Relaxed point defects in InTe (R3m)

Each is one defect in a periodic cell, named by the atoms that it adds and removes. Nearby atoms may have rearranged, and its site needn't be the most stable one. Unless it was free, the lattice is the bulk crystal's, which may come from another functional.

One In vacancy (In23Te24, charge -1), relaxed in r2SCAN+rVV10:
47
Lattice="-8.6232 2.4893 -8.8872 -2.1558 -8.7125 -8.8872 -10.7789 1.2446 8.8872" pbc="T T T"
In -10.766 -6.217 -16.405
Te -10.778 -3.991 -14.112
Te -10.79 -6.228 -10.305
Te -6.48 -6.221 -10.34
Te -12.918 -2.489 -10.332
Te -8.633 -2.527 -10.329
In -17.211 -4.984 -8.904
In -12.95 -4.975 -8.925
In -8.618 -4.998 -8.918
In -4.355 -4.946 -8.901
In -10.768 -1.262 -8.923
In -10.778 -1.273 -6.15
In -15.085 -1.239 -6.151
In -17.209 -4.988 -6.129
In -12.956 -4.977 -6.127
In -8.617 -4.996 -6.126
In -4.337 -4.936 -6.118
In -6.437 -1.299 -6.142
Te -10.511 1.386 -5.251
Te -6.697 1.359 -5.233
Te -17.227 -2.482 -4.756
Te -15.077 -6.232 -4.691
Te -10.789 -6.23 -4.743
Te -6.469 -6.226 -4.713
Te -12.936 -2.488 -4.731
Te -8.621 -2.508 -4.743
Te -4.278 -2.468 -4.663
Te -15.085 1.238 -4.727
Te -15.064 -1.235 -1.453
Te -6.457 -1.23 -1.452
Te -8.627 -4.978 -1.416
Te -10.787 -1.219 -1.445
Te -12.931 2.46 -1.437
Te -12.941 -5.232 -0.913
Te -1.89 -1.093 -0.936
Te -17.487 2.614 -0.92
In -6.461 -3.727 -0.066
In -10.761 -3.69 -0.015
In -17.241 -0.052 -0.036
In -12.936 -0.009 -0.013
In -8.619 -0.008 -0.037
In -4.32 0.017 -0.031
In -4.329 0.016 2.745
In -10.763 -3.687 2.761
In -12.929 0.001 2.788
In -8.63 -0.015 2.763
Te -10.778 -1.231 4.203

One In vacancy (In23Te24, charge -3), relaxed in r2SCAN+rVV10:
47
Lattice="-8.6232 2.4893 -8.8872 -2.1558 -8.7125 -8.8872 -10.7789 1.2446 8.8872" pbc="T T T"
In -10.644 -6.189 -16.373
Te -10.806 -3.834 -13.753
Te -10.789 -6.232 -10.292
Te -6.456 -6.233 -10.297
Te -12.951 -2.487 -10.315
Te -8.618 -2.499 -10.297
In -17.336 -5.06 -8.908
In -12.942 -4.964 -8.916
In -8.606 -4.987 -8.94
In -10.783 -1.2 -8.945
In -8.599 -4.973 -6.161
In -10.784 -1.189 -6.166
In -17.317 -5.047 -6.116
In -12.942 -4.954 -6.13
In -4.255 -4.952 -6.122
In -15.1 -1.242 -6.131
In -6.437 -1.171 -6.135
Te -10.592 1.346 -5.022
Te -10.764 -6.205 -4.768
Te -6.46 -6.229 -4.785
Te -17.252 -2.505 -4.779
Te -12.927 -2.472 -4.75
Te -8.617 -2.486 -4.798
Te -6.536 1.266 -4.791
Te -15.07 -6.215 -4.742
Te -4.304 -2.458 -4.714
Te -15.081 1.245 -4.739
Te -8.656 -5.01 -1.362
Te -6.478 -1.266 -1.421
Te -15.093 -1.244 -1.414
Te -10.782 -1.242 -1.395
Te -12.93 2.479 -1.388
Te -12.963 -5.099 -1.254
Te -17.339 2.51 -1.345
Te -1.956 -1.138 -1.148
In -10.866 -3.766 -0.015
In -6.489 -3.752 -0.03
In -15.053 -3.741 -0.02
In -12.953 -0.016 -0.017
In -8.618 -0.015 -0.022
In -4.27 -0.042 -0.049
In -17.242 0.059 -0.041
In -4.27 -0.039 2.731
In -10.856 -3.759 2.772
In -12.938 0.001 2.777
In -8.618 -0.007 2.767
Te -10.77 -1.237 4.15

One In vacancy (In23Te24, charge -2, atomic moments summing to 0.6 μB), relaxed in r2SCAN+rVV10:
47
Lattice="-8.6232 2.4893 -8.8872 -2.1558 -8.7125 -8.8872 -10.7789 1.2446 8.8872" pbc="T T T"
In -10.748 -6.208 -16.409
Te -10.789 -3.92 -13.959
Te -10.781 -6.222 -10.299
Te -6.466 -6.226 -10.309
Te -12.93 -2.496 -10.32
Te -8.623 -2.504 -10.301
In -17.249 -5.023 -8.904
In -12.945 -4.977 -8.919
In -8.609 -4.985 -8.923
In -10.78 -1.228 -8.926
In -17.244 -5.021 -6.123
In -12.953 -4.976 -6.127
In -8.608 -4.985 -6.138
In -4.299 -4.937 -6.121
In -6.425 -1.257 -6.134
In -15.096 -1.239 -6.148
In -10.787 -1.237 -6.148
Te -6.632 1.316 -5.062
Te -10.57 1.353 -5.113
Te -10.777 -6.218 -4.751
Te -6.463 -6.229 -4.75
Te -17.241 -2.493 -4.775
Te -8.618 -2.501 -4.765
Te -15.069 -6.231 -4.701
Te -12.942 -2.49 -4.742
Te -4.286 -2.47 -4.665
Te -15.095 1.242 -4.735
Te -8.636 -4.993 -1.386
Te -15.069 -1.237 -1.448
Te -10.786 -1.217 -1.426
Te -6.471 -1.234 -1.443
Te -12.92 2.465 -1.425
Te -12.945 -5.168 -1.07
Te -1.937 -1.126 -1.065
Te -17.42 2.57 -1.095
In -6.47 -3.728 -0.059
In -15.088 -3.709 -0.019
In -10.804 -3.71 -0.021
In -17.223 -0.008 -0.032
In -12.947 -0.009 -0.012
In -8.621 -0.003 -0.034
In -4.294 -0.017 -0.037
In -4.303 -0.018 2.743
In -10.804 -3.71 2.759
In -12.941 -0.003 2.79
In -8.629 -0.006 2.76
Te -10.772 -1.229 4.179

One Te vacancy (In24Te23, charge -2), relaxed in r2SCAN+rVV10:
47
Lattice="-8.6232 2.4893 -8.8872 -2.1558 -8.7125 -8.8872 -10.7789 1.2446 8.8872" pbc="T T T"
In -10.782 -6.2 -15.073
Te -10.718 -3.72 -13.663
Te -6.324 -6.291 -10.343
Te -8.68 -2.765 -10.222
Te -12.904 -2.722 -10.224
In -8.824 -5.532 -9.072
In -12.795 -5.455 -9.01
In -17.313 -5.004 -8.901
In -4.295 -5.01 -8.881
In -10.781 -1.413 -8.881
In -6.561 -1.385 -8.902
In -8.596 -4.97 -6.266
In -12.917 -4.93 -6.207
In -15.048 -1.197 -6.205
In -17.233 -4.979 -6.122
In -4.318 -4.981 -6.098
In -10.75 -1.262 -6.093
In -6.484 -1.259 -6.11
Te -15.155 1.329 -4.906
Te -15.078 -6.226 -4.753
Te -17.222 -2.448 -4.819
Te -10.761 1.275 -4.768
Te -6.488 1.268 -4.761
Te -6.449 -6.246 -4.737
Te -10.756 -6.119 -4.685
Te -8.6 -2.503 -4.709
Te -4.285 -2.476 -4.743
Te -12.951 -2.434 -4.723
Te -12.895 -4.957 -1.4
Te -8.623 -4.995 -1.399
Te -2.156 -1.407 -1.407
Te -15.136 -1.294 -1.41
Te -10.666 -1.059 -1.392
Te -17.297 2.391 -1.389
Te -13.072 2.473 -1.445
Te -6.604 -1.122 -1.348
In -8.697 1.031 -0.211
In -6.435 -3.711 -0.103
In -10.732 -3.595 -0.097
In -4.315 -0.067 -0.105
In -12.954 -0.017 -0.098
In -8.613 0.257 2.521
In -10.753 -3.673 2.686
In -12.926 0.021 2.697
In -4.29 0.026 2.687
Te -10.684 -1.162 4.008
In -10.818 1.218 8.805

One Te vacancy (In24Te23, charge -4), relaxed in r2SCAN+rVV10:
47
Lattice="-8.6232 2.4893 -8.8872 -2.1558 -8.7125 -8.8872 -10.7789 1.2446 8.8872" pbc="T T T"
In -10.724 -6.254 -15.105
Te -10.659 -3.759 -13.753
Te -12.911 -2.455 -10.479
Te -10.828 -6.212 -10.293
Te -6.648 -6.17 -10.135
Te -8.678 -2.667 -10.148
In -17.216 -5.034 -9.104
In -4.354 -5.032 -8.968
In -13.05 -4.942 -8.873
In -10.835 -1.275 -8.948
In -8.923 -5.126 -8.312
In -17.114 -4.995 -6.317
In -14.972 -1.21 -6.278
In -6.455 -1.209 -6.257
In -4.264 -5.018 -6.186
In -10.784 -1.262 -6.15
In -12.34 -5.213 -6.09
In -9.401 -5.293 -5.242
Te -17.163 -2.499 -4.959
Te -14.969 -6.204 -4.947
Te -4.275 -2.459 -4.907
Te -6.344 1.29 -4.885
Te -6.398 -6.18 -4.821
Te -12.94 -2.525 -4.833
Te -8.555 -2.334 -4.808
Te -15.06 1.198 -4.805
Te -10.735 1.278 -4.843
Te -12.957 2.432 -1.619
Te -17.291 2.489 -1.57
Te -12.954 -5.017 -1.521
Te -8.61 -4.992 -1.545
Te -15.11 -1.294 -1.472
Te -10.721 -1.212 -1.487
Te -2.197 -1.245 -1.45
Te -6.527 -1.174 -1.421
In -10.78 -3.71 -0.191
In -6.413 -3.708 -0.179
In -12.912 -0.013 -0.159
In -17.297 -0.017 -0.145
In -4.367 -0.004 -0.022
In -8.672 0.103 0.28
In -10.717 -3.72 2.59
In -12.843 -0.001 2.638
In -4.34 0.05 2.764
In -8.632 0.697 3.225
Te -10.763 -1.317 4.038
In -10.795 1.218 8.771

One Te vacancy (In24Te23, charge -3, atomic moments summing to 0.6 μB), relaxed in r2SCAN+rVV10:
47
Lattice="-8.6232 2.4893 -8.8872 -2.1558 -8.7125 -8.8872 -10.7789 1.2446 8.8872" pbc="T T T"
In -10.765 -6.242 -15.063
Te -10.678 -3.713 -13.753
Te -10.768 -6.167 -10.388
Te -12.926 -2.477 -10.386
Te -6.636 -6.169 -10.151
Te -8.654 -2.634 -10.174
In -17.229 -5.003 -9.06
In -10.8 -1.25 -8.953
In -12.961 -4.997 -8.905
In -8.873 -5.087 -8.363
In -17.174 -4.96 -6.275
In -4.268 -4.984 -6.213
In -10.743 -1.287 -6.167
In -14.987 -1.206 -6.197
In -6.454 -1.234 -6.243
In -12.48 -5.374 -6.105
In -9.254 -5.391 -5.283
Te -15.052 -6.206 -4.891
Te -12.883 -2.616 -4.876
Te -17.177 -2.482 -4.873
Te -15.168 1.324 -4.877
Te -6.389 1.268 -4.864
Te -6.33 -6.218 -4.789
Te -4.298 -2.479 -4.845
Te -8.554 -2.434 -4.82
Te -10.76 1.226 -4.807
Te -12.935 -5.002 -1.481
Te -8.604 -4.974 -1.521
Te -15.095 -1.261 -1.498
Te -10.76 -1.212 -1.488
Te -2.176 -1.235 -1.464
Te -12.951 2.447 -1.548
Te -17.286 2.513 -1.528
Te -6.49 -1.204 -1.427
In -15.133 -3.751 -0.105
In -10.763 -3.702 -0.146
In -6.434 -3.714 -0.102
In -17.276 -0.006 -0.138
In -12.934 -0.008 -0.11
In -4.332 0.005 -0.028
In -8.648 0.123 0.051
In -10.694 -3.686 2.636
In -12.904 -0.002 2.687
In -4.316 0.033 2.755
In -8.748 0.68 2.894
Te -10.732 -1.234 4.038
In -10.802 1.23 8.81

One interstitial In atom (In25Te24, charge +3), relaxed in r2SCAN+rVV10:
49
Lattice="-8.6232 2.4893 -8.8872 -2.1558 -8.7125 -8.8872 -10.7789 1.2446 8.8872" pbc="T T T"
In -10.822 -6.253 -15.031
Te -10.727 -3.75 -13.659
Te -10.774 -6.219 -10.403
Te -6.526 -6.275 -10.313
Te -12.96 -2.51 -10.298
Te -8.681 -2.542 -10.3
In -17.233 -4.914 -8.968
In -10.831 -1.214 -8.953
In -12.869 -4.985 -8.928
In -8.682 -5.034 -8.923
In -12.87 -4.972 -6.157
In -17.23 -4.919 -6.2
In -10.818 -1.207 -6.18
In -8.677 -5.032 -6.141
In -15.093 -1.241 -6.137
In -6.491 -1.249 -5.971
In -4.314 -5 -5.923
Te -6.502 -6.282 -4.783
Te -15.084 -6.156 -4.79
Te -17.255 -2.49 -4.753
Te -12.917 -2.494 -4.773
Te -8.669 -2.523 -4.803
Te -15.095 1.27 -4.784
Te -6.431 1.277 -4.805
Te -10.789 -6.234 -4.683
Te -10.775 1.23 -4.724
Te -4.31 -2.479 -4.409
Te -15.106 -1.248 -1.801
Te -8.605 -4.952 -1.494
Te -2.129 -1.243 -1.484
Te -12.903 -5.01 -1.443
Te -10.742 -1.255 -1.418
Te -6.499 -1.258 -1.425
Te -17.245 2.54 -1.427
Te -12.916 2.547 -1.439
In -15.106 -3.773 -0.283
In -17.285 0.008 -0.276
In -12.93 0.021 -0.273
In -10.741 -3.759 -0.072
In -4.304 -0.082 -0.069
In -8.602 0.06 -0.055
In -6.485 -3.739 -0.028
In -0.038 -0.023 -0.027
In -15.1 -1.267 1.328
In -10.744 -3.755 2.696
In -4.289 -0.074 2.705
In -8.593 0.061 2.713
In -12.929 0.028 2.936
Te -10.736 -1.263 4.068

One interstitial In atom (In25Te24, charge -1), relaxed in r2SCAN+rVV10:
49
Lattice="-8.6232 2.4893 -8.8872 -2.1558 -8.7125 -8.8872 -10.7789 1.2446 8.8872" pbc="T T T"
In -10.738 -6.215 -15.097
Te -10.802 -3.709 -13.728
Te -10.683 -6.377 -10.447
Te -6.477 -6.183 -10.391
Te -12.895 -2.641 -10.345
Te -8.721 -2.518 -10.318
In -17.401 -5.217 -9.013
In -12.791 -5.152 -8.961
In -8.666 -5.028 -8.979
In -10.9 -1.18 -8.999
In -15.079 -2.953 -8.213
In -17.09 -4.823 -6.269
In -6.453 -1.114 -6.288
In -15.084 -0.928 -6.279
In -8.668 -4.965 -6.194
In -4.293 -4.901 -6.224
In -12.91 -4.833 -6.19
In -10.954 -1.109 -6.233
Te -8.684 -2.361 -4.993
Te -15.026 -6.2 -4.869
Te -4.247 -2.355 -4.935
Te -6.383 1.311 -4.853
Te -6.443 -6.064 -4.768
Te -17.246 -2.437 -4.756
Te -10.733 1.305 -4.76
Te -10.78 -6.111 -4.707
Te -12.936 -2.411 -4.727
Te -15.052 1.483 -4.707
In -6.529 -3.455 -2.932
Te -17.385 2.408 -1.627
Te -10.695 -1.305 -1.503
Te -15.087 -1.243 -1.505
Te -2.224 -1.201 -1.522
Te -12.908 2.464 -1.454
Te -12.937 -4.982 -1.445
Te -8.673 -5.086 -1.334
Te -6.403 -1.463 -0.712
In -12.873 -0.058 -0.174
In -17.295 -0.023 -0.167
In -15.105 -3.724 -0.113
In -10.783 -3.746 -0.026
In -8.669 -0.009 0.024
In -4.236 0.124 -0.017
In -12.811 0.066 2.592
In -10.747 -3.706 2.751
In -8.657 0.132 2.803
In -4.237 0.136 2.758
Te -10.802 -1.215 4.134
In -10.812 1.203 8.772

One interstitial In atom (In25Te24, charge -3), loosely relaxed in r2SCAN+rVV10:
49
Lattice="-8.6232 2.4893 -8.8872 -2.1558 -8.7125 -8.8872 -10.7789 1.2446 8.8872" pbc="T T T"
In -10.685 -6.169 -14.959
Te -10.359 -3.846 -13.347
Te -6.32 -6.412 -10.799
Te -10.954 -6.402 -10.622
Te -12.869 -2.56 -10.285
Te -8.554 -2.706 -10.207
In -8.608 -5.626 -9.111
In -12.94 -5.146 -8.999
In -15.056 -1.314 -8.975
In -2.206 -8.678 -8.867
In -17.275 -5.015 -8.915
In -4.666 -4.904 -8.918
In -10.687 -1.524 -8.762
In -6.513 -1.291 -8.845
In -6.972 -4.353 -7.073
In -9.763 -4.082 -6.6
In -3.784 -5.165 -6.167
In -12.663 -4.843 -6.229
In -15.002 -1.162 -6.216
In -17.171 -4.945 -6.14
In -6.487 -1.362 -6.038
In -10.775 -1.01 -6.022
Te -15.033 1.394 -4.991
Te -14.924 -6.126 -4.894
Te -6.241 -6.067 -4.83
Te -4.194 -2.556 -4.772
Te -17.115 -2.41 -4.817
Te -6.351 1.223 -4.761
Te -10.887 1.524 -4.821
Te -12.942 -2.371 -4.722
Te -10.699 -6.236 -4.649
Te -8.715 -2.096 -4.419
Te -15.128 -1.178 -1.466
Te -13.041 2.433 -1.485
Te -13.071 -4.98 -1.395
Te -8.647 -5.013 -1.415
Te -10.862 -1.328 -1.415
Te -6.43 -1.297 -1.428
Te -17.308 2.492 -1.358
Te -2.05 -1.446 -1.343
In -4.2 0.036 -0.232
In -8.662 -0.021 -0.148
In -10.886 -3.823 -0.049
In -12.983 -0.028 -0.034
In -4.304 0.311 2.533
In -8.604 0.195 2.625
In -10.716 -3.731 2.73
In -12.903 0.05 2.741
Te -10.686 -1.206 4.036

One interstitial In atom (In25Te24, charge +2, atomic moments summing to 0.6 μB), relaxed in r2SCAN+rVV10:
49
Lattice="-8.6232 2.4893 -8.8872 -2.1558 -8.7125 -8.8872 -10.7789 1.2446 8.8872" pbc="T T T"
In -10.8 -6.237 -15.04
Te -10.717 -3.755 -13.634
Te -10.791 -6.235 -10.367
Te -6.522 -6.268 -10.321
Te -12.957 -2.501 -10.315
Te -8.691 -2.546 -10.346
In -17.237 -4.942 -8.954
In -10.817 -1.228 -8.959
In -12.897 -4.977 -8.931
In -8.675 -5.019 -8.933
In -12.894 -4.964 -6.159
In -8.664 -5.003 -6.155
In -17.234 -4.933 -6.185
In -15.089 -1.238 -6.152
In -10.806 -1.215 -6.181
In -4.301 -5.064 -5.999
In -6.551 -1.217 -6.037
Te -6.51 -6.264 -4.776
Te -15.085 -6.157 -4.767
Te -17.241 -2.485 -4.758
Te -12.921 -2.481 -4.777
Te -8.677 -2.518 -4.77
Te -15.088 1.258 -4.78
Te -6.44 1.283 -4.782
Te -10.786 -6.234 -4.729
Te -10.77 1.242 -4.746
Te -4.306 -2.486 -4.48
Te -15.112 -1.248 -1.728
Te -12.895 -5.002 -1.458
Te -8.61 -4.969 -1.467
Te -10.743 -1.271 -1.45
Te -2.133 -1.242 -1.471
Te -6.483 -1.255 -1.441
Te -17.244 2.538 -1.447
Te -12.923 2.537 -1.449
In -15.097 -3.825 -0.201
In -17.359 0.034 -0.203
In -12.874 0.037 -0.202
In -10.75 -3.752 -0.061
In -4.307 -0.064 -0.066
In -8.61 0.022 -0.056
In -6.478 -3.734 -0.042
In -15.104 -1.253 1.329
In -10.748 -3.746 2.711
In -8.601 0.029 2.714
In -4.299 -0.049 2.71
In -12.869 0.047 2.877
Te -10.726 -1.268 4.115
In -10.8 1.235 8.847

One interstitial In atom (In25Te24, charge -2, atomic moments summing to 0.5 μB), relaxed in r2SCAN+rVV10:
49
Lattice="-8.6232 2.4893 -8.8872 -2.1558 -8.7125 -8.8872 -10.7789 1.2446 8.8872" pbc="T T T"
In -10.724 -6.206 -15.01
Te -10.435 -3.851 -13.445
Te -6.333 -6.317 -10.492
Te -10.89 -6.314 -10.423
Te -8.54 -2.524 -10.406
Te -12.925 -2.514 -10.332
In -8.563 -5.177 -9.145
In -17.241 -5.017 -8.888
In -12.894 -4.969 -8.854
In -4.319 -4.971 -8.88
In -10.706 -1.398 -8.94
In -10.22 -4.212 -6.988
In -6.871 -4.157 -7.003
In -15.002 -1.181 -6.173
In -10.711 -1.076 -6.171
In -3.891 -5.098 -6.061
In -17.286 -4.958 -6.094
In -6.32 -1.106 -6.124
In -13.159 -5.061 -6.043
Te -6.322 -6.137 -4.866
Te -8.57 -2.537 -4.934
Te -10.79 -6.171 -4.846
Te -12.874 -2.443 -4.803
Te -15.042 1.333 -4.842
Te -4.231 -2.533 -4.731
Te -17.099 -2.447 -4.746
Te -10.788 1.37 -4.736
Te -15.264 -6.314 -4.638
Te -6.484 1.317 -4.619
Te -12.907 -5.024 -1.456
Te -10.779 -1.304 -1.454
Te -6.448 -1.285 -1.479
Te -8.615 -5.014 -1.399
Te -2.071 -1.326 -1.411
Te -15.047 -1.24 -1.445
Te -17.221 2.517 -1.437
Te -12.936 2.477 -1.404
In -6.445 -3.753 -0.062
In -8.622 -0.043 -0.1
In -4.253 -0.039 -0.127
In -10.802 -3.781 -0.035
In -17.228 -0.034 -0.034
In -12.914 -0.018 -0.045
In -19.37 3.722 -0.03
In -12.906 -0.017 2.745
In -8.6 0.083 2.677
In -4.269 0.132 2.659
In -10.66 -3.728 2.755
Te -10.708 -1.222 4.098

One interstitial In atom (In25Te24, charge -4, atomic moments summing to 0.5 μB), relaxed in r2SCAN+rVV10:
49
Lattice="-8.6232 2.4893 -8.8872 -2.1558 -8.7125 -8.8872 -10.7789 1.2446 8.8872" pbc="T T T"
In -10.854 -5.977 -15.099
Te -10.576 -3.697 -13.45
Te -6.38 -6.649 -11.009
Te -10.888 -6.344 -10.511
Te -8.491 -2.755 -10.279
Te -12.901 -2.553 -10.298
In -8.372 -5.646 -9.112
In -12.933 -5.102 -8.99
In -4.561 -5.492 -8.915
In -17.279 -5.075 -8.889
In -15.086 -1.34 -8.936
In -10.641 -1.636 -8.804
In -6.449 -1.457 -8.797
In -6.729 -4.279 -7.004
In -9.77 -4.175 -6.85
In -12.792 -4.877 -6.221
In -3.727 -4.418 -6.215
In -15 -1.14 -6.18
In -17.246 -4.928 -6.11
In -10.707 -0.975 -6.096
In -6.46 -1.141 -6.012
Te -14.977 1.426 -4.981
Te -10.688 -6.171 -4.766
Te -14.973 -6.07 -4.83
Te -17.133 -2.393 -4.795
Te -12.871 -2.377 -4.797
Te -6.591 1.444 -4.813
Te -10.884 1.527 -4.843
Te -6.129 -6.017 -4.75
Te -8.69 -2.277 -4.607
Te -4.329 -1.995 -4.341
Te -12.889 -5.073 -1.583
Te -8.642 -5.066 -1.386
Te -15.135 -1.472 -1.36
Te -10.87 -1.331 -1.375
Te -6.539 -1.337 -1.392
Te -13.022 2.324 -1.369
Te -17.247 2.359 -1.353
Te -2.045 -1.517 -1.341
In -4.232 -0.036 -0.251
In -8.699 -0.008 -0.09
In -10.887 -3.85 -0.03
In -13.077 -0.211 0.064
In -4.25 0.459 2.509
In -8.613 0.15 2.676
In -10.752 -3.724 2.759
In -13.002 0.037 2.845
Te -10.723 -1.202 4.079
In -10.786 1.24 8.792

One interstitial Te atom (In24Te25, charge +2), relaxed in r2SCAN+rVV10:
49
Lattice="-8.6232 2.4893 -8.8872 -2.1558 -8.7125 -8.8872 -10.7789 1.2446 8.8872" pbc="T T T"
In -10.793 -6.207 -17.727
In -10.875 -6.245 -14.994
Te -10.74 -3.753 -13.64
Te -6.656 -6.336 -10.507
Te -10.802 -6.24 -10.437
Te -8.738 -2.587 -10.405
Te -12.94 -2.513 -10.243
In -12.895 -5.049 -8.953
In -17.157 -4.94 -8.971
In -8.684 -5.051 -8.938
In -10.768 -1.217 -8.934
Te -5.653 -3.468 -7.565
In -12.912 -5.045 -6.19
In -17.175 -4.94 -6.216
In -15.139 -1.241 -6.205
In -10.781 -1.227 -6.17
In -8.721 -5.069 -6.15
In -6.401 -1.45 -5.52
In -4.461 -4.835 -5.264
Te -12.954 -2.52 -4.889
Te -15.133 1.278 -4.879
Te -6.442 1.256 -4.897
Te -15.087 -6.22 -4.8
Te -17.278 -2.489 -4.789
Te -10.856 -6.261 -4.679
Te -8.777 -2.612 -4.674
Te -10.817 1.211 -4.715
Te -6.682 -6.363 -4.602
Te -4.104 -2.294 -4.139
Te -14.817 -1.052 -2.081
Te -8.662 -4.972 -1.485
Te -12.873 -5.018 -1.434
Te -10.8 -1.232 -1.425
Te -6.503 -1.23 -1.383
Te -2.07 -1.215 -1.392
Te -12.908 2.456 -1.435
Te -17.24 2.535 -1.346
In -15.193 -3.585 -0.934
In -17.123 -0.171 -0.744
In -6.527 -3.747 -0.076
In -13.008 -0.047 -0.06
In -4.283 -0.023 -0.07
In -8.672 0.061 -0.07
In -10.755 -3.693 -0.049
In -10.784 -3.692 2.714
In -4.288 -0.02 2.705
In -8.686 0.063 2.694
In -13.038 -0.045 2.767
Te -10.8 -1.226 4.094

One interstitial Te atom (In24Te25, charge +4), relaxed in r2SCAN+rVV10:
49
Lattice="-8.6232 2.4893 -8.8872 -2.1558 -8.7125 -8.8872 -10.7789 1.2446 8.8872" pbc="T T T"
In -10.758 -6.191 -15.034
Te -10.835 -3.699 -13.648
Te -6.485 -6.265 -10.459
Te -8.671 -2.481 -10.464
Te -10.808 -6.299 -10.432
Te -12.998 -2.517 -10.05
In -8.654 -4.988 -9.138
In -10.679 -1.18 -8.998
In -12.896 -5.156 -8.898
In -17.237 -5.112 -8.904
In -15.068 -1.331 -8.44
In -8.733 -4.957 -6.376
In -4.207 -5.02 -6.392
In -6.507 -1.13 -6.38
In -10.947 -1.137 -6.186
In -17.268 -4.967 -6.094
In -12.897 -4.949 -6.087
In -15.122 -1.261 -5.708
Te -6.48 -6.136 -5.025
Te -4.354 -2.496 -5.026
Te -8.644 -2.443 -5.001
Te -15.07 -6.226 -4.772
Te -10.711 -6.188 -4.775
Te -6.482 1.199 -4.766
Te -10.775 1.287 -4.76
Te -17.367 -2.547 -4.618
Te -12.844 -2.519 -4.626
Te -15.106 1.338 -4.611
Te -6.437 -3.725 -3.174
Te -15.098 -1.264 -1.556
Te -12.848 -5.019 -1.532
Te -10.769 -1.276 -1.481
Te -2.098 -1.197 -1.461
Te -17.231 2.56 -1.523
Te -12.922 2.439 -1.41
Te -8.513 -4.943 -1.202
Te -6.416 -1.402 -1.135
In -15.061 -3.781 -0.268
In -17.272 0.022 -0.258
In -12.976 -0.093 -0.131
In -4.183 0.091 -0.082
In -12.867 -7.437 -0.05
In -10.859 -3.693 -0.014
In -8.726 0.009 -0.032
In -4.365 -0.152 2.741
In -12.771 0.07 2.676
In -10.787 -3.717 2.795
In -8.602 0.017 2.773
Te -10.755 -1.219 4.163

One interstitial Te atom (In24Te25, charge -2), relaxed in r2SCAN+rVV10:
49
Lattice="-8.6232 2.4893 -8.8872 -2.1558 -8.7125 -8.8872 -10.7789 1.2446 8.8872" pbc="T T T"
In -10.634 -6.326 -15.139
Te -10.673 -3.842 -13.653
Te -8.694 -2.43 -10.48
Te -13.149 -2.678 -10.432
Te -10.763 -6.239 -10.313
Te -6.413 -6.145 -10.229
In -10.969 -1.402 -9.159
In -8.628 -4.814 -9.008
In -17.381 -5.209 -8.941
In -12.979 -5.095 -8.943
In -7.9 -0.466 -8.328
Te -5.477 -1.744 -7.773
In -10.519 -1.203 -6.408
In -17.239 -5.106 -6.162
In -12.853 -4.998 -6.187
In -8.561 -4.906 -6.227
In -4.117 -4.908 -6.17
In -14.979 -1.274 -6.18
In -6.239 -1.364 -5.202
Te -15.014 -6.31 -4.852
Te -6.378 -6.186 -4.906
Te -12.751 -2.474 -4.934
Te -10.698 1.215 -4.898
Te -10.68 -6.242 -4.829
Te -17.136 -2.554 -4.84
Te -14.997 1.231 -4.803
Te -8.735 -2.576 -4.592
Te -6.416 1.39 -4.515
Te -3.856 -2.714 -4.329
Te -14.865 -1.363 -1.863
Te -17.328 2.474 -1.577
Te -12.941 -4.888 -1.53
Te -8.655 -5.124 -1.369
Te -10.668 -1.281 -1.434
Te -6.413 -1.296 -1.424
Te -2.099 -1.215 -1.366
Te -12.976 2.352 -1.384
In -12.829 -7.315 -0.14
In -10.786 -3.775 -0.07
In -6.521 -3.815 -0.06
In -15.02 -3.505 -0.081
In -13.01 -0.214 -0.123
In -8.571 -0.014 -0.064
In -4.277 0.031 -0.079
In -10.725 -3.803 2.722
In -12.901 -0.146 2.685
In -8.529 -0.024 2.701
In -4.25 0.003 2.68
Te -10.637 -1.3 4.076

One interstitial Te atom (In24Te25, charge -4), relaxed in r2SCAN+rVV10:
49
Lattice="-8.6232 2.4893 -8.8872 -2.1558 -8.7125 -8.8872 -10.7789 1.2446 8.8872" pbc="T T T"
In -10.664 -5.869 -14.881
Te -10.87 -3.406 -13.665
Te -6.509 -6.344 -10.365
Te -8.664 -2.631 -10.446
Te -10.858 -6.312 -10.254
Te -12.982 -2.724 -10.267
In -8.628 -5.077 -8.969
In -10.76 -1.389 -8.976
In -13.114 -5.249 -8.854
In -15.071 -1.367 -8.916
In -17.213 -5.361 -8.744
In -8.49 2.167 -8.695
Te -5.164 -1.33 -7.317
In -7.745 -0.337 -6.791
In -4.201 -4.293 -6.316
In -8.571 -4.887 -6.209
In -10.733 -1.256 -6.206
In -13.039 -5.077 -6.085
In -15.094 -1.27 -6.144
In -17.319 -5.118 -5.967
Te -6.302 -6.072 -4.994
Te -10.712 -6.206 -4.862
Te -12.868 -2.488 -4.864
Te -17.367 -2.445 -4.921
Te -10.719 1.296 -4.872
Te -8.582 -2.474 -4.801
Te -14.951 1.287 -4.849
Te -6.608 1.345 -4.545
Te -15.113 -5.809 -4.317
Te -3.833 -2.458 -4.23
Te -14.916 -1.627 -2.098
Te -10.635 -1.392 -1.595
Te -17.179 2.601 -1.619
Te -6.432 -1.381 -1.45
Te -2.03 -1.332 -1.364
Te -8.553 -5.253 -1.276
Te -12.876 -5.18 -1.278
Te -12.999 1.949 -1.171
In -16.964 -0.14 -0.962
In -15.072 -3.72 -0.167
In -10.721 -3.784 -0.092
In -8.641 -0.154 -0.079
In -4.281 -0.109 -0.104
In -13.025 -0.872 0.277
In -10.856 -3.518 2.669
In -8.557 -0.02 2.702
In -4.211 0.099 2.655
In -12.726 0.334 2.964
Te -10.501 -1.24 4.287
